Relaxed structures: HgI2 on antimonene

In the stack, the two sheets are strained by up to about 3% to share a cell.

The stack (Hg16I32Sb42), relaxed in r2SCAN+rVV10:
90
Lattice="12.2721 0 0 -6.1361 24.6705 0 0 0 22.9581" pbc="T T F"
Sb 0.013 -0.001 7.013
Sb 4.082 -0.002 7.031
Sb 8.175 0.015 6.956
Sb 2.048 3.509 7.028
Sb 6.118 3.537 7.005
Sb 10.245 3.542 6.975
Sb 0.011 7.046 7.004
Sb 4.086 7.036 7.022
Sb 8.177 7.07 6.993
Sb 2.044 10.548 6.992
Sb -2.036 10.585 7.006
Sb 6.129 10.575 7.024
Sb -0.004 14.09 6.993
Sb 4.096 14.078 6.995
Sb 8.18 14.102 7.029
Sb -2.046 17.623 7.026
Sb 2.042 17.606 6.956
Sb 6.14 17.617 7.024
Sb -4.088 21.139 7.041
Sb 4.108 21.143 6.968
Sb -0.018 21.151 6.989
Sb -0.019 2.352 8.641
Sb 8.195 2.365 8.586
Sb 6.152 5.887 8.638
Sb 10.22 5.888 8.614
Sb 0.001 9.395 8.635
Sb 4.081 9.39 8.644
Sb 8.192 9.414 8.636
Sb -2.037 12.931 8.647
Sb 2.043 12.903 8.608
Sb 0.022 16.443 8.62
Sb 4.067 16.437 8.609
Sb 2.051 19.964 8.569
Sb 6.117 19.973 8.649
Sb 0.027 23.504 8.618
Sb 4.068 23.499 8.59
Sb 4.099 2.35 8.662
Sb 2.04 5.863 8.652
Sb 6.131 12.927 8.654
Sb -4.088 16.452 8.666
Sb -2.029 19.973 8.661
Sb -4.095 23.494 8.67
I 1.851 1.709 12.339
I 4.902 4.787 12.329
I 1.849 7.886 12.334
I 7.975 7.862 12.34
I -1.229 10.962 12.337
I 4.918 10.969 12.326
I 7.984 14.048 12.33
I -1.24 17.139 12.349
I -4.285 20.219 12.341
I 7.97 1.694 12.375
I 11.055 4.778 12.352
I 1.846 14.068 12.358
I 4.93 17.144 12.352
I 1.839 20.223 12.387
I -1.243 23.294 12.35
I 4.928 23.294 12.371
Hg 3.385 9.427 14.15
Hg 6.44 12.507 14.148
Hg 0.322 0.169 14.165
Hg 6.435 0.16 14.172
Hg 9.525 3.249 14.171
Hg 3.388 3.253 14.156
Hg 0.316 6.335 14.154
Hg 6.443 6.33 14.152
Hg 9.512 9.421 14.154
Hg 0.299 12.506 14.157
Hg -2.77 15.593 14.158
Hg 3.378 15.6 14.167
Hg 0.291 18.671 14.175
Hg 6.446 18.676 14.162
Hg -2.763 21.758 14.166
Hg 3.384 21.761 14.187
I 4.903 1.711 15.974
I 11.054 1.71 15.973
I 1.843 4.796 15.963
I 7.974 4.793 15.965
I -1.223 7.879 15.956
I 4.91 7.879 15.957
I 1.844 10.965 15.956
I 7.979 10.963 15.957
I -1.226 14.048 15.963
I 4.92 14.049 15.962
I 1.844 17.133 15.974
I 7.983 17.132 15.972
I -1.232 20.216 15.979
I 4.924 20.215 15.979
I -4.291 23.299 15.979
I 1.839 23.298 15.982
